Relaxed structures: Cs3ClBr2

In Cs3ClBr2, every Cl atom was replaced by H, F or I. Each began in the structure of Cs3ClBr2, and the atoms and the lattice relaxed within its symmetry.

Cs3ClBr2 (P-6m2), relaxed in PBEsol+D3(BJ) (VASP):
{"group": "P-6m2", "cell": {"a": 4.747, "c": 12.888}, "sites": [["Br", "2h", "1/3", "2/3", 0.3288], ["Cl", "1a", 0, 0, 0], ["Cs", "1f", "2/3", "1/3", 0.5], ["Cs", "2i", "2/3", "1/3", 0.1577]]}

Cs3ClBr2 (P-6m2), relaxed in r2SCAN (GPAW):
{"group": "P-6m2", "cell": {"a": 4.937, "c": 13.253}, "sites": [["Br", "2h", "1/3", "2/3", 0.3284], ["Cl", "1a", 0, 0, 0], ["Cs", "1f", "2/3", "1/3", 0.5], ["Cs", "2i", "2/3", "1/3", 0.1577]]}

Cs3ClBr2 (P-6m2), relaxed in LDA (SIESTA):
{"group": "P-6m2", "cell": {"a": 4.721, "c": 12.78}, "sites": [["Br", "2h", "1/3", "2/3", 0.3288], ["Cl", "1a", 0, 0, 0], ["Cs", "1f", "2/3", "1/3", 0.5], ["Cs", "2i", "2/3", "1/3", 0.1573]]}

Cs3HBr2 (P-6m2), relaxed in r2SCAN (GPAW):
{"group": "P-6m2", "cell": {"a": 4.81, "c": 13.136}, "sites": [["Br", "2h", "1/3", "2/3", 0.3236], ["Cs", "1f", "2/3", "1/3", 0.5], ["Cs", "2i", "2/3", "1/3", 0.1474], ["H", "1a", 0, 0, 0]]}

Cs3HBr2 (P-6m2), relaxed in LDA (SIESTA):
{"group": "P-6m2", "cell": {"a": 4.588, "c": 12.672}, "sites": [["Br", "2h", "1/3", "2/3", 0.3232], ["Cs", "1f", "2/3", "1/3", 0.5], ["Cs", "2i", "2/3", "1/3", 0.1455], ["H", "1a", 0, 0, 0]]}

Cs3FBr2 (P-6m2), unstable to distortion according to a learned potential, relaxed in r2SCAN (GPAW):
{"group": "P-6m2", "cell": {"a": 4.621, "c": 13.205}, "sites": [["Br", "2h", "1/3", "2/3", 0.3191], ["Cs", "1f", "2/3", "1/3", 0.5], ["Cs", "2i", "2/3", "1/3", 0.1378], ["F", "1a", 0, 0, 0]]}

Cs3FBr2 (P-6m2), unstable to distortion according to a learned potential, relaxed in LDA (SIESTA):
{"group": "P-6m2", "cell": {"a": 4.398, "c": 12.749}, "sites": [["Br", "2h", "1/3", "2/3", 0.3182], ["Cs", "1f", "2/3", "1/3", 0.5], ["Cs", "2i", "2/3", "1/3", 0.1356], ["F", "1a", 0, 0, 0]]}

Cs3IBr2 (P-6m2), relaxed in PBEsol+D3(BJ) (VASP):
{"group": "P-6m2", "cell": {"a": 4.887, "c": 13.405}, "sites": [["Br", "2h", "1/3", "2/3", 0.3391], ["Cs", "1f", "2/3", "1/3", 0.5], ["Cs", "2i", "2/3", "1/3", 0.1796], ["I", "1a", 0, 0, 0]]}

Cs3IBr2 (P-6m2), relaxed in r2SCAN (GPAW):
{"group": "P-6m2", "cell": {"a": 5.109, "c": 13.788}, "sites": [["Br", "2h", "1/3", "2/3", 0.3385], ["Cs", "1f", "2/3", "1/3", 0.5], ["Cs", "2i", "2/3", "1/3", 0.1792], ["I", "1a", 0, 0, 0]]}

Cs3IBr2 (P-6m2), relaxed in LDA (SIESTA):
{"group": "P-6m2", "cell": {"a": 4.871, "c": 13.308}, "sites": [["Br", "2h", "1/3", "2/3", 0.3398], ["Cs", "1f", "2/3", "1/3", 0.5], ["Cs", "2i", "2/3", "1/3", 0.1803], ["I", "1a", 0, 0, 0]]}
